Relaxed structures: Ni2Ge on InAs(001)

The contact is strained to fit the semiconductor's face, in one or more orientations, and the learned potential PET-MAD chose the terminations. DFT then relaxed each cell, with the semiconductor's middle held.

A periodic cell with two interfaces (As54Ge36In50Ni84), relaxed in r2SCAN:
224
Lattice="4.319 4.319 0 -12.9569 12.9569 0 4.7713 -2.0255 37.9391" pbc="T T T"
In 2.159 2.16 0.763
In -2.159 6.478 0.763
In 2.16 6.478 0.763
In -6.478 10.797 0.763
In -2.159 10.797 0.763
In -6.478 15.116 0.763
As -2.159 4.319 2.291
As 2.159 4.319 2.291
As -6.478 8.638 2.291
As -2.159 8.638 2.291
As -10.797 12.957 2.291
As -6.478 12.957 2.291
In 0 4.319 3.817
In 4.319 4.319 3.817
In -4.319 8.638 3.817
In 0 8.638 3.817
In -8.638 12.957 3.817
In -4.319 12.957 3.817
As 0 2.16 5.344
As -4.319 6.478 5.344
As 0 6.478 5.344
As -8.638 10.797 5.344
As -4.319 10.797 5.344
As -8.638 15.116 5.344
In 2.16 2.13 6.839
In -6.471 15.102 6.82
In 2.127 6.43 6.893
In -2.169 6.498 6.932
In -2.158 10.842 6.886
In -6.445 10.914 6.877
As -6.386 8.741 8.348
As 1.82 4.219 8.39
As -2.339 4.265 8.441
As -10.601 12.907 8.361
As -6.376 13.067 8.44
As -2.191 8.712 8.475
In 4.243 3.965 9.263
In -8.441 9.264 9.939
In -4.329 8.933 10.079
In -8.466 12.524 10.071
In -0.137 8.565 10.18
In -0.443 3.861 10.251
As 3.911 2.176 11.279
As -5.483 11.347 11.318
As 0.922 6.001 11.359
As -2.771 6.339 11.484
As -2.046 11.21 11.494
As 0.325 0.721 11.677
Ni -7.739 10.946 11.971
Ni -1.275 2.31 12.248
Ni -0.735 7.286 12.383
Ni -4.379 7.885 12.374
Ni -3.72 12.746 12.386
Ni -7.695 13.568 12.387
Ni -0.397 9.752 12.636
Ni 2.326 1.242 12.676
Ni -1.103 4.835 12.712
Ge -5.534 14.428 12.665
Ni -7.39 16.107 12.828
Ni -4.129 10.358 12.929
Ni 2.974 3.746 12.966
Ge 0.655 3.277 13.341
Ge -2.43 8.852 13.421
Ge 1.24 8.159 13.455
Ge -6.234 9.503 13.503
Ni -5.903 12.098 13.565
Ni 1.07 5.685 13.687
Ni -9.273 12.174 13.673
Ni -2.012 11.41 13.832
Ni -2.735 6.52 13.862
Ni 0.238 1.022 14.045
Ge 4.1 1.78 14.108
Ni -8.348 9.818 14.583
Ni -1.34 2.985 14.757
Ni -0.732 8.107 14.83
Ni -4.389 8.595 14.79
Ni -6.692 14.424 14.797
Ge 1.973 -0.12 15.041
Ni 2.076 2.37 15.011
Ge -0.917 5.718 15.018
Ge -3.995 11.698 15.007
Ge 2.645 4.934 15.184
Ge -4.636 6.289 15.166
Ge -7.51 12.179 15.197
Ni -2.44 9.839 15.848
Ni -5.911 10.456 15.756
Ni 4.258 3.367 15.943
Ni 0.558 4.133 15.935
Ni -2.946 4.757 15.854
Ni -9.463 11.373 16.193
Ni 0.952 6.592 16.328
Ni -2.703 7.289 16.385
Ni -6.306 7.958 16.408
Ni -9.021 13.829 16.448
Ni 0.191 1.621 16.515
Ni -5.482 12.979 16.455
Ge -7.812 9.711 17.04
Ge -1.391 3.266 17.14
Ge -4.301 8.937 17.135
Ge -0.664 8.205 17.16
Ge -7.03 14.74 17.246
Ge 2.274 2.48 17.284
Ni 1.836 -0.105 17.485
Ni 2.505 4.842 17.54
Ni -1.102 5.61 17.468
Ni -4.714 6.211 17.543
Ni -3.966 11.244 17.478
Ni -7.462 12.038 17.622
Ni 1.243 8.564 18.435
Ni -2.38 9.192 18.438
Ni 4.216 2.768 18.473
Ni 0.525 3.482 18.461
Ni -5.963 9.912 18.45
Ni -5.092 14.856 18.556
Ge 4.434 5.09 18.802
Ge 0.805 5.832 18.761
Ge -2.805 6.581 18.782
Ge -2.067 11.538 18.846
Ge -9.218 12.921 18.825
Ge -5.555 12.245 18.902
Ni 2.164 1.674 19.539
Ni 2.818 6.753 19.505
Ni -0.767 7.479 19.542
Ni -4.403 8.18 19.639
Ni -7.201 13.907 19.589
Ni -3.558 13.177 19.716
Ni -1.108 4.946 20.027
Ni -3.959 10.619 20.044
Ni 6.166 3.464 20.094
Ni 2.462 4.229 20.085
Ni -0.44 9.986 20.136
Ni -7.548 11.4 20.175
Ge 4.082 2.646 20.823
Ge 0.439 3.293 20.822
Ge 1.206 8.354 20.817
Ge -2.416 9.029 20.905
Ge -5.982 9.761 20.94
Ge -5.233 14.665 20.901
Ni 4.5 5.282 21.126
Ni 0.904 6.012 21.143
Ni -2.701 6.664 21.136
Ni 3.784 0.329 21.185
Ni -2.072 11.718 21.336
Ni -5.381 12.26 21.307
Ni 2.176 2.36 22.079
Ni -0.663 8.013 22.093
Ni -7.209 14.69 22.108
Ni 2.867 7.365 22.151
Ni -4.282 8.986 22.297
Ni -3.567 13.751 22.278
Ge -1.031 5.609 22.441
Ge -7.458 12.351 22.387
Ge 1.891 0.015 22.465
Ge 2.593 5.009 22.499
Ge -4.575 6.569 22.577
Ni -9.521 11.326 23.148
Ge -3.829 11.499 23.052
Ni 0.619 4.03 23.178
Ni 4.193 3.367 23.34
Ni -3.026 4.73 23.336
Ni -2.165 9.841 23.284
Ni -6.019 10.699 23.269
Ni 0.259 1.552 23.549
Ni -2.548 7.261 23.572
Ni 0.837 6.544 23.697
Ni -6.134 8.218 23.837
Ni -5.511 13.147 23.812
As 5.669 1.738 24.432
As -0.611 8.337 24.471
As -7.926 9.991 24.626
As -3.919 8.748 24.698
Ni -7.772 12.354 24.693
In 2.289 2.483 24.802
In 2.946 7.258 24.981
As 4.634 4.506 25.379
As 0.603 4.983 25.389
In -2.142 5.749 25.588
In 2.96 -0.533 25.917
In -6.184 8.702 26.381
In -5.935 12.879 26.407
In -1.975 9.016 26.717
In 2.614 4.552 27.21
As 2.6 2.044 27.906
As 2.658 7.029 27.947
As 6.992 2.112 27.969
As -1.813 6.712 28.024
As -5.972 10.8 28.008
As -1.75 11.114 28.174
In 0.49 6.636 29.446
In 0.477 2.302 29.513
In 4.778 2.258 29.455
In -8.172 10.923 29.512
In -3.874 6.613 29.635
In -3.93 10.941 29.647
As 4.779 0.127 31.049
As 4.767 4.429 31.027
As 0.462 4.485 31.033
As 0.436 8.74 31.072
As -3.864 8.774 31.117
As -3.868 13.12 31.097
In 2.612 0.134 32.595
In -1.707 4.453 32.595
In 2.612 4.453 32.595
In -6.026 8.772 32.595
In -1.707 8.772 32.595
In -6.026 13.091 32.595
As 2.612 2.293 34.122
As 6.931 2.293 34.122
As -1.707 6.612 34.122
As 2.612 6.612 34.122
As -6.026 10.931 34.122
As -1.707 10.931 34.122
In 0.452 2.293 35.649
In 4.771 2.293 35.649
In -3.867 6.612 35.649
In 0.452 6.612 35.649
In -8.186 10.931 35.649
In -3.867 10.931 35.649
As 4.771 0.134 37.176
As 0.452 4.453 37.176
As 4.771 4.453 37.176
As -3.867 8.772 37.176
As 0.452 8.772 37.176
As -3.867 13.091 37.176

A periodic cell with two interfaces (As46Ge42In42Ni84), relaxed in r2SCAN:
214
Lattice="8.6379 0 0 0 12.9569 0 -1.8572 -6.6129 35.4025" pbc="T T T"
In 2.16 2.159 0.763
In 6.478 2.159 0.763
In 2.16 6.478 0.763
In 6.478 6.478 0.763
In 2.16 10.797 0.763
In 6.478 10.797 0.763
As 2.159 0 2.29
As 6.478 0 2.29
As 2.159 4.319 2.29
As 6.478 4.319 2.29
As 2.159 8.638 2.29
As 6.478 8.638 2.29
In 0 0 3.817
In 4.319 0 3.817
In 0 4.319 3.817
In 4.319 4.319 3.817
In 0 8.638 3.817
In 4.319 8.638 3.817
As 0 2.159 5.344
As 4.319 2.159 5.344
As 0 6.478 5.344
As 4.319 6.478 5.344
As 0 10.797 5.344
As 4.319 10.797 5.344
In 2.159 10.799 6.833
In 6.474 2.115 6.891
In 2.158 2.166 6.879
In 6.482 6.434 6.872
In 2.166 6.531 6.876
In 6.469 10.818 6.864
As 6.615 8.633 8.3
As 1.973 -0.026 8.354
As 2.341 4.356 8.392
As 2.199 8.696 8.405
As 6.418 -0.015 8.51
As 6.522 4.257 8.455
In 0.154 4.343 9.83
In 4.471 8.8 9.837
In 4.137 -0.057 9.859
In 0.063 9.039 10
In -0.075 -0.329 10.125
In 4.417 4.227 10.121
As 0.411 2.151 11.341
As 0.003 6.537 11.29
As 3.159 1.953 11.432
As 3.205 -2.045 11.504
As 3.222 6.811 11.524
As 6.208 7.056 11.631
As 6.103 10.267 11.686
Ni -0.301 -2.193 11.907
Ni 4.875 5.293 12.386
Ni 3.739 0.038 12.711
Ge 5.893 0.65 13.244
Ge 6.363 3.733 13.204
Ni 1.274 6.807 13.208
Ge 0.218 -0.365 13.294
Ni 1.694 1.688 13.301
Ni 7.791 1.906 13.267
Ni 4.099 2.879 13.325
Ge 0.328 9.028 13.305
Ni 4.508 -2.45 13.397
Ni 1.875 -2.089 13.351
Ni 7.348 5.963 13.377
Ge 3.317 8.356 13.407
Ni 6.499 8.709 13.373
Ni 0.612 4.117 13.468
Ge 2.842 4.906 13.476
Ge 3.449 1.363 15.047
Ni 4.828 4.731 15.019
Ge 5.973 6.858 15.026
Ge 6.242 -2.616 15.109
Ni -0.051 -2.206 15.107
Ge 3.196 -1.783 15.233
Ni 5.171 -0.488 15.17
Ni 1.574 -0.079 15.213
Ni 5.772 2.159 15.19
Ge 0.365 2.406 15.232
Ge 0.475 5.801 15.203
Ni -0.524 7.952 15.198
Ni 1.898 8.983 15.206
Ni 7.622 0.326 15.253
Ni 2.432 3.501 15.306
Ni 7.425 4.178 15.256
Ni 2.825 6.505 15.3
Ni 4.562 8.669 15.279
Ni 6.902 -1.535 17.047
Ge 5.959 3.994 17.021
Ni 7.339 6.112 17
Ni 4.771 6.536 16.997
Ge 0.101 9.303 17.04
Ni 4.489 -2.522 17.107
Ni 1.83 -2.082 17.067
Ge 0.271 -0.342 17.115
Ni 3.519 -0.01 17.076
Ge 5.899 0.657 17.093
Ni 7.596 2.283 17.096
Ni 4.036 2.617 17.057
Ni 0.721 4.314 17.101
Ge 3.102 4.873 17.058
Ni 1.076 7.152 17.069
Ge 3.157 8.277 17.09
Ni 6.425 8.663 17.056
Ni 1.591 1.732 17.152
Ge 6.239 -2.789 18.927
Ge 3.192 -1.782 18.923
Ni 2.41 3.624 18.94
Ni 7.339 4.29 18.888
Ni 4.78 4.747 18.932
Ge 0.42 5.886 18.907
Ni 2.794 6.484 18.869
Ge 6.104 6.848 18.898
Ni 4.489 8.566 18.945
Ni 1.883 9.049 18.946
Ni -0.042 -2.162 18.967
Ni 5.254 -0.586 18.972
Ni 1.622 -0.088 18.99
Ni -0.968 0.421 18.986
Ge 3.382 1.455 19.005
Ni 5.701 2.141 19.014
Ge 0.299 2.552 18.962
Ni -0.524 8.066 18.955
Ni 4.502 -2.479 20.681
Ni 0.617 4.339 20.69
Ni 4.711 6.658 20.72
Ni 1.933 -2.124 20.849
Ni 1.588 1.765 20.801
Ge 6.059 3.935 20.799
Ge 3.013 5.005 20.762
Ni 7.294 6.1 20.828
Ni 1.135 7.026 20.832
Ni 6.389 8.667 20.79
Ge 0.175 -3.724 20.876
Ni 6.928 -1.666 20.872
Ge 0.288 -0.386 20.859
Ni 3.566 -0.02 20.923
Ge 5.93 0.53 20.931
Ni -0.997 2.193 20.871
Ni 3.985 2.794 20.851
Ge 3.09 8.379 20.856
Ni 2.213 3.652 22.495
Ni 4.513 -4.018 22.587
Ni 0.126 -2.127 22.597
Ni 5.282 -1.05 22.648
Ni -1.153 4.206 22.613
Ni 4.712 4.68 22.605
Ni 3.055 6.586 22.597
Ni -0.648 7.869 22.601
Ni 1.602 0.07 22.732
Ni 5.761 2.219 22.661
Ge 5.792 6.808 22.745
Ni -1.044 0.261 22.754
Ge 3.499 1.564 22.785
Ge 0.288 2.317 22.834
Ge 0.636 5.8 22.751
Ge 6.597 -2.987 22.934
Ge 3.112 -1.94 22.858
Ni 1.854 -4.108 22.996
Ni 3.475 -0.137 24.448
Ge 6.067 4.039 24.495
Ni 0.633 4.193 24.528
Ge 3.112 4.28 24.544
Ni 7.315 6.059 24.453
Ni 6.123 8.286 24.514
Ni 1.517 -1.797 24.565
Ni -1.235 -1.488 24.613
Ge 5.768 0.186 24.554
Ni 7.287 2.03 24.648
Ni 2.106 2.074 24.598
Ge 3.667 8.221 24.622
Ge 0.192 8.089 24.748
Ni 4.624 -2.527 24.768
Ge 0.46 0.235 24.822
Ni 2.018 6.538 24.791
Ni 4.619 5.991 24.942
Ni 4.673 2.215 25.053
As 0.14 -2.836 26.063
As 0.371 2.551 26.208
As 0.339 5.752 26.221
In 2.931 -2.228 26.756
In 6.176 -2.287 26.881
In 6.283 6.453 26.912
In 3.054 1.895 27.046
In 6.311 2.086 27.15
In 3.035 6.331 27.181
As 2.512 -4.362 28.485
As 6.72 -4.406 28.497
As 2.497 -0.223 28.516
As 6.734 -0.169 28.5
As 2.513 4.101 28.549
As 6.733 4.301 28.545
In 0.302 -4.453 30.058
In 4.621 -4.453 30.058
In 0.302 -0.135 30.058
In 4.621 -0.135 30.058
In 0.302 4.184 30.058
In 4.621 4.184 30.058
As 0.302 -2.294 31.585
As 4.621 -2.294 31.585
As 0.302 2.025 31.585
As 4.621 2.025 31.585
As 0.302 6.344 31.585
As 4.621 6.344 31.585
In 2.462 -2.294 33.112
In 6.781 -2.294 33.112
In 2.462 2.025 33.112
In 6.781 2.025 33.112
In 2.462 6.344 33.112
In 6.781 6.344 33.112
As 2.462 -4.453 34.639
As 6.781 -4.453 34.639
As 2.462 -0.135 34.639
As 6.781 -0.135 34.639
As 2.462 4.184 34.639
As 6.781 4.184 34.639

A periodic cell with two interfaces (As51Ge36In48Ni84), relaxed in r2SCAN:
219
Lattice="8.6379 0 0 0 12.9569 0 -1.7389 4.2272 36.8787" pbc="T T T"
In 2.16 2.159 0.763
In 6.478 2.159 0.763
In 2.16 6.478 0.763
In 6.478 6.478 0.763
In 2.16 10.797 0.763
In 6.478 10.797 0.763
As 2.16 4.319 2.291
As 6.478 4.319 2.291
As 2.16 8.638 2.291
As 6.478 8.638 2.291
As 2.16 12.957 2.291
As 6.478 12.957 2.291
In 0 4.319 3.817
In 4.319 4.319 3.817
In 0 8.638 3.817
In 4.319 8.638 3.817
In 0 12.957 3.817
In 4.319 12.957 3.817
As 0 2.159 5.344
As 4.319 2.159 5.344
As 0 6.478 5.344
As 4.319 6.478 5.344
As 0 10.797 5.344
As 4.319 10.797 5.344
In 6.468 10.811 6.832
In 2.223 2.154 6.859
In 6.436 2.26 6.891
In 2.111 6.441 6.857
In 6.498 6.54 6.897
In 2.198 10.784 6.951
As 6.53 12.987 8.293
As 2.073 4.301 8.368
As 6.23 8.709 8.378
As 2.581 12.948 8.428
As 6.515 4.421 8.498
As 1.816 8.529 8.52
In 0.243 13.599 9.358
In 4.239 4.973 9.797
In 0.022 3.385 9.988
In -0.322 9.185 9.996
In 4.721 12.618 10.247
As 2.91 7.383 10.432
In 5.14 8.887 10.859
Ni 6.586 4.488 11.067
Ni 6.697 10.934 11.328
As 5.122 2.252 11.49
As 7.901 6.444 11.479
As 2.1 10.781 11.455
As 2.124 4.111 11.721
As 7.991 12.784 11.72
Ni 1.596 6.506 12.217
Ni 4.322 11.008 12.235
Ni 7.32 2.145 12.301
Ni 7.335 8.615 12.334
Ni 4.348 4.36 12.353
Ni 3.002 8.716 12.404
Ni 1.575 12.848 12.522
Ni 3.011 2.211 12.921
Ni 0.048 4.438 12.865
Ni 5.976 6.378 12.857
Ni 0.029 10.828 12.997
Ni 5.966 12.878 12.957
Ge 0.798 2.212 13.432
Ge 3.715 6.568 13.408
Ge 0.892 8.678 13.438
Ge 6.47 4.178 13.493
Ge 3.693 12.977 13.499
Ge 6.395 10.581 13.59
Ni 5.16 8.578 13.769
Ni 2.357 10.771 13.843
Ni 5.242 2.187 13.897
Ni -0.399 6.737 13.86
Ni 2.389 4.607 13.986
Ni -0.425 13.253 13.994
Ni 1.89 7.042 14.844
Ni 7.619 9.08 14.841
Ni 7.646 2.73 14.883
Ni 4.747 4.945 14.865
Ni 4.673 11.358 14.858
Ni 1.918 13.67 14.902
Ge 3.475 2.934 15.23
Ge 0.55 5.094 15.236
Ge 6.351 7.132 15.174
Ge 3.487 9.322 15.188
Ge 0.669 11.619 15.216
Ge 6.38 13.683 15.278
Ni 7.041 11.462 15.85
Ni 4.129 7.181 15.935
Ni 1.258 9.341 15.883
Ni 1.257 2.93 15.977
Ni 7 4.985 15.974
Ni 4.159 13.683 15.957
Ni 5.578 2.841 16.498
Ni 2.708 5.034 16.538
Ni -0.192 7.173 16.509
Ni 5.567 9.33 16.47
Ni 2.696 11.518 16.501
Ni -0.149 13.67 16.546
Ge 2.036 7.258 17.201
Ge 7.788 9.413 17.177
Ge 4.934 11.555 17.204
Ge 7.798 2.911 17.258
Ge 4.918 5.026 17.261
Ge 2.07 13.714 17.252
Ni 3.341 2.74 17.615
Ni 0.441 4.887 17.622
Ni 6.161 7.044 17.556
Ni 3.306 9.235 17.559
Ni 0.434 11.367 17.582
Ni 6.217 13.527 17.619
Ni 1.022 2.386 18.535
Ni 3.853 6.681 18.506
Ni 0.958 8.879 18.495
Ni 6.744 11.013 18.532
Ni 3.898 13.203 18.542
Ni 6.73 4.51 18.602
Ge 5.165 2.225 18.927
Ge 2.296 4.35 18.931
Ge -0.665 6.511 18.864
Ge 5.127 8.69 18.866
Ge 2.25 10.825 18.9
Ge -0.61 12.974 18.952
Ni 1.56 6.554 19.554
Ni 7.343 8.72 19.593
Ni 4.477 10.912 19.598
Ni 1.616 13.035 19.612
Ni 7.399 15.182 19.613
Ni 4.508 4.406 19.737
Ni 3.03 8.726 20.136
Ni 0.19 4.322 20.189
Ni 5.885 6.594 20.182
Ni 0.139 10.917 20.204
Ni 5.929 13.059 20.159
Ni 3.107 15.239 20.297
Ge 3.66 6.507 20.843
Ge 0.823 8.625 20.853
Ge 6.535 10.949 20.941
Ge 3.721 13.004 20.896
Ge 0.845 15.073 20.874
Ge 6.619 4.423 21.015
Ni -0.477 6.554 21.201
Ni 5.272 8.964 21.231
Ni 2.421 4.566 21.316
Ni 2.44 11.008 21.258
Ni 5.482 15.278 21.278
Ni -0.553 13.227 21.399
Ni 1.812 6.94 22.128
Ni -0.964 9.34 22.081
Ni 1.895 13.478 22.207
Ni -0.852 2.853 22.258
Ni 4.876 5.155 22.375
Ni 4.804 11.575 22.364
Ge 6.364 7.343 22.527
Ge 3.698 3.179 22.641
Ge 0.588 11.551 22.61
Ge 0.612 5.006 22.733
Ge 3.62 9.654 22.763
Ni 4.108 7.436 22.988
Ni 1.472 2.821 23.091
Ge 6.541 13.849 23.107
Ni 4.234 13.892 23.093
Ni 1.332 9.36 23.203
Ni 7.025 11.551 23.329
Ni 7.078 5.227 23.471
Ni -0.173 7.381 23.557
Ni 5.786 3.103 23.685
Ni 2.695 11.662 23.789
Ni 0.113 13.454 24.143
As 2.219 7.457 24.35
As -0.939 9.495 24.373
As 2.337 14.028 24.523
In -0.523 2.956 24.897
In 5.073 6.141 25.057
In 4.931 10.938 25.115
In 1.267 10.553 25.686
In 4.769 14.889 25.678
In 0.006 6.466 25.875
As 0.296 12.89 26.605
As 4.929 8.531 26.65
As 4.63 4.267 26.935
As 0.297 4.174 27.075
As 4.81 12.723 27.096
As 0.582 8.581 27.359
In 2.441 12.884 28.312
In 2.541 4.2 28.533
In 2.923 8.507 28.5
In 6.846 8.669 28.488
In 7.017 12.876 28.469
In 6.755 4.265 28.556
As 2.605 6.368 30.032
As 6.881 6.461 30.01
As 2.595 10.738 29.961
As 2.568 14.963 29.986
As 6.894 15.03 30.016
As 6.906 10.768 30.054
In 0.421 6.387 31.534
In 4.739 6.387 31.534
In 0.421 10.706 31.534
In 4.739 10.706 31.534
In 0.421 15.025 31.534
In 4.739 15.025 31.534
As 0.421 4.227 33.061
As 4.739 4.227 33.061
As 0.421 8.546 33.061
As 4.739 8.546 33.061
As 0.421 12.865 33.061
As 4.739 12.865 33.061
In 2.58 4.227 34.588
In 6.899 4.227 34.588
In 2.58 8.546 34.588
In 6.899 8.546 34.588
In 2.58 12.865 34.588
In 6.899 12.865 34.588
As 2.58 6.387 36.115
As 6.899 6.387 36.115
As 2.58 10.706 36.115
As 6.899 10.706 36.115
As 2.58 15.025 36.115
As 6.899 15.025 36.115
